Relaxed structures: P-3m1 TiTe2(0001) on Pnma Ni2Si(001)

6 cells of TiTe2(0001) on 4 of Ni2Si(001), with [11-20] along [010]; the film is strained by +0.0% and −2.2% in the plane and +1.4% along its normal. The learned potential PET-MAD placed the film on the substrate, for up to three pairs of terminations. DFT then relaxed up to 6 Å on each side of the interface, with the rest of the substrate held and the rest of the film rigid, and the same atoms of each slab alone.

The interface (64 Ni, 32 Si, 24 Te and 12 Ti atoms), relaxed in r2SCAN+rVV10:
132
Lattice="3.698 0 0 0 19.6514 0 0 0 38.4" pbc="T T F"
Ni 0.923 4.707 6.584
Ni 0.923 9.62 6.584
Ni 0.923 14.533 6.584
Ni 0.923 19.446 6.584
Si 2.772 0.964 7.068
Si 2.772 5.877 7.068
Si 2.772 10.79 7.068
Si 2.772 15.702 7.068
Ni 2.771 3.278 7.447
Ni 2.771 8.191 7.447
Ni 2.771 13.104 7.447
Ni 2.771 18.017 7.447
Ni 0.923 1.688 8.241
Ni 0.923 6.601 8.241
Ni 0.923 11.514 8.241
Ni 0.923 16.427 8.241
Si 0.924 3.917 8.667
Si 0.924 8.83 8.667
Si 0.924 13.743 8.667
Si 0.924 18.655 8.667
Ni 2.771 0.258 9.356
Ni 2.771 5.171 9.356
Ni 2.771 10.084 9.356
Ni 2.771 14.997 9.356
Ni 2.772 2.707 9.908
Ni 2.772 7.62 9.908
Ni 2.772 12.533 9.908
Ni 2.772 17.445 9.908
Si 0.924 1.476 10.546
Si 0.924 6.389 10.546
Si 0.924 11.302 10.546
Si 0.924 16.215 10.546
Ni 0.923 4.104 10.94
Ni 0.923 9.017 10.94
Ni 0.923 13.93 10.94
Ni 0.923 18.843 10.94
Ni 2.774 0.84 11.773
Ni 2.774 5.753 11.773
Ni 2.774 10.666 11.773
Ni 2.774 15.579 11.773
Si 2.774 3.483 12.153
Si 2.774 8.396 12.153
Si 2.774 13.309 12.153
Si 2.774 18.221 12.153
Ni 0.925 2.246 12.8
Ni 0.925 7.159 12.8
Ni 0.925 12.072 12.8
Ni 0.925 16.985 12.8
Ni 0.925 4.702 13.408
Ni 0.925 9.615 13.408
Ni 0.925 14.528 13.408
Ni 0.925 19.441 13.408
Si 2.774 1.026 14.054
Si 2.774 5.939 14.054
Si 2.774 10.852 14.054
Si 2.774 15.765 14.054
Ni 2.774 3.295 14.401
Ni 2.772 8.222 14.421
Ni 2.772 13.112 14.441
Ni 2.773 18.017 14.406
Ni 0.925 1.61 15.248
Ni 0.924 6.537 15.258
Ni 0.923 11.423 15.304
Ni 0.922 16.318 15.309
Si 0.923 18.602 15.63
Si 0.925 3.855 15.668
Si 0.922 8.796 15.663
Si 0.921 13.702 15.659
Ni 2.772 0.201 16.249
Ni 2.774 5.098 16.24
Ni 2.77 10.016 16.348
Ni 2.769 14.951 16.327
Ni 2.773 2.654 16.826
Ni 2.77 7.533 16.841
Ni 2.765 17.406 16.833
Ni 2.768 12.468 16.924
Si 0.923 1.431 17.508
Si 0.921 6.211 17.498
Si 0.917 11.124 17.585
Si 0.916 16.327 17.66
Ni 0.914 14.099 17.893
Ni 0.915 18.831 17.916
Ni 0.924 3.988 18.002
Ni 0.915 8.916 17.965
Ni 2.768 0.824 18.707
Ni 2.768 5.624 18.723
Ni 2.763 10.559 18.926
Ni 2.763 15.691 18.868
Si 2.762 13.391 19.029
Si 2.76 18.233 19.044
Si 2.762 8.21 19.117
Si 2.774 3.338 19.184
Ni 0.911 7.045 19.613
Ni 0.912 12.23 19.554
Ni 0.921 2.119 19.674
Ni 0.908 17.193 19.907
Te 2.744 16.35 21.494
Te 0.839 0.495 21.671
Te 2.72 9.966 21.843
Te 0.883 13.093 21.867
Te 0.854 6.747 22.03
Te 2.678 3.603 22.057
Ti 0.876 17.787 23.12
Ti 2.734 14.254 23.493
Ti 2.686 1.365 23.608
Ti 0.871 10.981 23.622
Ti 2.705 7.887 23.72
Ti 0.835 4.613 23.797
Te 2.722 18.66 24.943
Te 0.882 15.574 24.959
Te 2.72 12.21 25.27
Te 0.839 2.33 25.362
Te 0.857 8.947 25.41
Te 2.688 5.71 25.456
Te 0.85 0.204 28.521
Te 2.699 3.48 28.521
Te 0.85 6.755 28.521
Te 2.699 10.03 28.521
Te 0.85 13.305 28.521
Te 2.699 16.581 28.521
Ti 2.696 1.313 30.243
Ti 0.847 4.588 30.243
Ti 2.696 7.864 30.243
Ti 0.847 11.139 30.243
Ti 2.696 14.414 30.243
Ti 0.847 17.689 30.243
Te 0.849 2.411 31.974
Te 2.698 5.686 31.974
Te 0.849 8.961 31.974
Te 2.698 12.236 31.974
Te 0.849 15.512 31.974
Te 2.698 18.787 31.974

The strained slab of P-3m1 TiTe2(0001) alone (24 Te and 12 Ti atoms), relaxed in r2SCAN+rVV10:
36
Lattice="3.698 0 0 0 19.6514 0 0 0 24" pbc="T T F"
Te 0.845 0.062 6.936
Te 2.695 3.337 6.936
Te 0.847 6.612 6.936
Te 2.696 9.888 6.936
Te 0.846 13.164 6.936
Te 2.694 16.439 6.936
Ti 2.693 1.159 8.662
Ti 0.846 4.434 8.662
Ti 2.693 7.71 8.661
Ti 0.846 10.985 8.662
Ti 2.695 14.26 8.662
Ti 0.845 17.535 8.662
Te 0.846 2.255 10.369
Te 2.696 5.531 10.369
Te 0.847 8.806 10.368
Te 2.696 12.082 10.369
Te 0.846 15.357 10.369
Te 2.695 18.632 10.369
Te 0.853 0.105 13.597
Te 2.702 3.381 13.597
Te 0.853 6.656 13.597
Te 2.702 9.931 13.597
Te 0.853 13.206 13.597
Te 2.702 16.482 13.597
Ti 2.7 1.214 15.319
Ti 0.851 4.49 15.319
Ti 2.7 7.765 15.319
Ti 0.851 11.04 15.319
Ti 2.7 14.315 15.319
Ti 0.851 17.59 15.319
Te 0.852 2.312 17.05
Te 2.701 5.587 17.05
Te 0.852 8.862 17.05
Te 2.701 12.138 17.05
Te 0.852 15.413 17.05
Te 2.701 18.688 17.05

The interface (64 Ni, 32 Si, 24 Te and 12 Ti atoms), relaxed in r2SCAN+rVV10:
132
Lattice="3.698 0 0 0 19.6514 0 0 0 38.4" pbc="T T F"
Ni 0.925 1.605 6.616
Ni 0.925 6.518 6.616
Ni 0.925 11.431 6.616
Ni 0.925 16.344 6.616
Si 0.925 3.96 6.826
Si 0.925 8.873 6.826
Si 0.925 13.786 6.826
Si 0.925 18.698 6.826
Ni 2.772 0.251 7.555
Ni 2.772 5.164 7.555
Ni 2.772 10.076 7.555
Ni 2.772 14.989 7.555
Ni 2.773 2.745 7.919
Ni 2.773 7.658 7.919
Ni 2.773 12.57 7.919
Ni 2.773 17.483 7.919
Si 0.926 1.534 8.785
Si 0.926 6.447 8.785
Si 0.926 11.36 8.785
Si 0.926 16.273 8.785
Ni 0.924 4.099 9.125
Ni 0.924 9.011 9.125
Ni 0.924 13.924 9.125
Ni 0.924 18.837 9.125
Ni 2.775 0.856 9.957
Ni 2.775 5.769 9.957
Ni 2.775 10.681 9.957
Ni 2.775 15.594 9.957
Si 2.775 3.449 10.287
Si 2.775 8.362 10.287
Si 2.775 13.275 10.287
Si 2.775 18.188 10.287
Ni 0.925 2.253 11.01
Ni 0.925 7.166 11.01
Ni 0.925 12.079 11.01
Ni 0.925 16.992 11.01
Ni 0.925 4.702 11.572
Ni 0.925 9.615 11.572
Ni 0.925 14.528 11.572
Ni 0.925 19.441 11.572
Si 2.774 1.026 12.219
Si 2.774 5.939 12.219
Si 2.774 10.852 12.219
Si 2.774 15.765 12.219
Ni 2.774 3.296 12.598
Ni 2.774 8.209 12.598
Ni 2.774 13.122 12.598
Ni 2.774 18.035 12.598
Ni 0.925 1.616 13.435
Ni 0.925 6.529 13.435
Ni 0.925 11.442 13.435
Ni 0.925 16.355 13.435
Si 0.925 3.886 13.816
Si 0.925 8.799 13.816
Si 0.925 13.712 13.816
Si 0.925 18.625 13.816
Ni 2.774 0.2 14.439
Ni 2.774 10.046 14.432
Ni 2.774 5.119 14.458
Ni 2.774 14.967 14.454
Ni 2.774 7.594 15.048
Ni 2.774 2.636 15.097
Ni 2.774 12.519 15.059
Ni 2.774 17.439 15.091
Si 0.925 1.331 15.694
Si 0.925 6.394 15.731
Si 0.925 11.317 15.718
Si 0.925 16.233 15.755
Ni 0.925 4.111 16.051
Ni 0.925 9.015 16.052
Ni 0.925 13.922 16.098
Ni 0.925 18.706 16.255
Ni 2.774 0.721 16.898
Ni 2.774 5.829 16.901
Ni 2.774 10.693 16.856
Ni 2.774 15.596 16.896
Si 2.774 3.546 17.27
Si 2.774 8.38 17.275
Si 2.775 13.295 17.35
Si 2.775 18.156 17.578
Ni 0.926 2.213 17.918
Ni 0.926 7.141 18.074
Ni 0.926 11.986 18.051
Ni 0.925 16.883 18.171
Ni 0.926 4.744 18.431
Ni 0.926 9.59 18.422
Ni 0.926 14.42 18.545
Ni 0.926 19.49 18.795
Si 2.775 1.246 19.064
Si 2.775 10.708 19.124
Si 2.775 5.955 19.221
Si 2.775 15.639 19.165
Ni 2.775 3.418 19.484
Ni 2.775 8.272 19.503
Ni 2.776 12.912 19.633
Ni 2.775 17.902 19.868
Te 0.928 12.794 21.501
Te 0.928 19.28 21.465
Te 2.778 16.005 21.755
Te 2.778 2.967 21.892
Te 2.778 9.187 21.877
Te 0.929 6.094 22.048
Ti 2.779 11.6 23.285
Ti 2.777 18.214 23.323
Ti 0.928 1.663 23.449
Ti 0.929 14.87 23.415
Ti 0.929 8.249 23.7
Ti 2.778 5.051 23.767
Te 0.928 17.087 25.031
Te 2.777 0.603 25.129
Te 0.929 10.61 25.073
Te 2.778 13.765 25.057
Te 0.929 3.793 25.317
Te 2.778 7.233 25.429
Te 2.778 2.825 28.443
Te 0.929 6.101 28.443
Te 2.778 9.376 28.443
Te 0.929 12.651 28.443
Te 2.778 15.926 28.443
Te 0.929 19.202 28.443
Ti 0.927 1.717 30.166
Ti 2.776 4.992 30.166
Ti 0.927 8.267 30.166
Ti 2.776 11.542 30.166
Ti 0.927 14.818 30.166
Ti 2.776 18.093 30.166
Te 2.777 0.619 31.896
Te 0.928 3.894 31.896
Te 2.777 7.169 31.896
Te 0.928 10.445 31.896
Te 2.777 13.72 31.896
Te 0.928 16.995 31.896

The interface (64 Ni, 32 Si, 24 Te and 12 Ti atoms), relaxed in r2SCAN+rVV10:
132
Lattice="3.698 0 0 0 19.6514 0 0 0 38.4" pbc="T T F"
Ni 2.774 0.114 6.542
Ni 2.774 5.027 6.542
Ni 2.774 9.939 6.542
Ni 2.774 14.852 6.542
Ni 2.772 2.608 7
Ni 2.772 7.521 7
Ni 2.772 12.434 7
Ni 2.772 17.346 7
Si 0.924 1.34 7.316
Si 0.924 6.252 7.316
Si 0.924 11.165 7.316
Si 0.924 16.078 7.316
Ni 0.924 4.005 7.861
Ni 0.924 8.918 7.861
Ni 0.924 13.831 7.861
Ni 0.924 18.744 7.861
Ni 2.773 0.775 8.795
Ni 2.773 5.688 8.795
Ni 2.773 10.601 8.795
Ni 2.773 15.514 8.795
Si 2.775 3.423 9.107
Si 2.775 8.336 9.107
Si 2.775 13.249 9.107
Si 2.775 18.162 9.107
Ni 0.925 2.183 9.758
Ni 0.925 7.096 9.758
Ni 0.925 12.009 9.758
Ni 0.925 16.922 9.758
Ni 0.923 4.636 10.346
Ni 0.923 9.549 10.346
Ni 0.923 14.462 10.346
Ni 0.923 19.375 10.346
Si 2.774 0.968 11.024
Si 2.774 5.88 11.024
Si 2.774 10.793 11.024
Si 2.774 15.706 11.024
Ni 2.773 3.257 11.388
Ni 2.773 8.17 11.388
Ni 2.773 13.083 11.388
Ni 2.773 17.996 11.388
Ni 0.925 1.616 12.218
Ni 0.925 6.529 12.218
Ni 0.925 11.442 12.218
Ni 0.925 16.355 12.218
Si 0.925 3.886 12.598
Si 0.925 8.799 12.598
Si 0.925 13.712 12.598
Si 0.925 18.625 12.598
Ni 2.774 0.21 13.245
Ni 2.774 5.123 13.245
Ni 2.774 10.036 13.245
Ni 2.774 14.949 13.245
Ni 2.774 2.667 13.852
Ni 2.774 7.58 13.852
Ni 2.774 12.493 13.852
Ni 2.774 17.405 13.852
Si 0.935 1.444 14.511
Si 0.931 6.342 14.511
Si 0.914 11.268 14.51
Si 0.919 16.169 14.511
Ni 0.928 8.993 14.849
Ni 0.922 18.819 14.849
Ni 0.934 4.079 14.882
Ni 0.915 13.905 14.88
Ni 2.793 0.87 15.726
Ni 2.754 10.694 15.726
Ni 2.789 5.759 15.753
Ni 2.759 15.586 15.754
Si 2.791 3.476 16.101
Si 2.782 8.394 16.065
Si 2.756 13.303 16.099
Si 2.766 18.22 16.065
Ni 0.942 2.25 16.765
Ni 0.951 7.158 16.756
Ni 0.907 12.077 16.762
Ni 0.899 16.983 16.757
Ni 0.892 9.63 17.249
Ni 0.958 19.454 17.25
Ni 0.886 14.536 17.347
Ni 0.964 4.71 17.35
Si 2.824 0.931 18.036
Si 2.724 10.758 18.036
Si 2.841 5.868 18.083
Si 2.707 15.69 18.084
Ni 2.814 8.142 18.336
Ni 2.733 17.963 18.334
Ni 2.787 3.185 18.389
Ni 2.761 13.013 18.386
Ni 1.002 1.47 19.255
Ni 1.027 6.468 19.283
Ni 0.85 11.303 19.252
Ni 0.825 16.291 19.285
Si 0.963 8.866 19.361
Si 0.886 18.689 19.362
Si 0.927 3.9 19.466
Si 0.923 13.73 19.466
Te 1.766 0.598 21.709
Te 0.11 10.425 21.705
Te 1.757 6.981 21.796
Te 0.117 16.807 21.798
Te 0.004 3.853 21.996
Te 1.872 13.68 21.994
Ti 3.681 8.21 23.471
Ti 1.891 18.037 23.472
Ti 3.692 1.605 23.558
Ti 1.882 11.432 23.555
Ti 1.821 4.961 23.701
Ti 0.055 14.782 23.702
Te 1.837 9.261 25.183
Te 0.038 19.087 25.187
Te 1.825 2.7 25.253
Te 3.683 6.092 25.315
Te 0.052 12.523 25.252
Te 1.89 15.915 25.315
Te 1.864 0.574 28.478
Te 0.015 3.849 28.478
Te 1.864 7.124 28.478
Te 0.015 10.4 28.478
Te 1.864 13.675 28.478
Te 0.015 16.95 28.478
Ti 0.012 1.683 30.201
Ti 1.861 4.958 30.201
Ti 0.012 8.233 30.201
Ti 1.861 11.509 30.201
Ti 0.012 14.784 30.201
Ti 1.861 18.059 30.201
Te 1.862 2.78 31.931
Te 0.013 6.056 31.931
Te 1.862 9.331 31.931
Te 0.013 12.606 31.931
Te 1.862 15.881 31.931
Te 0.013 19.157 31.931
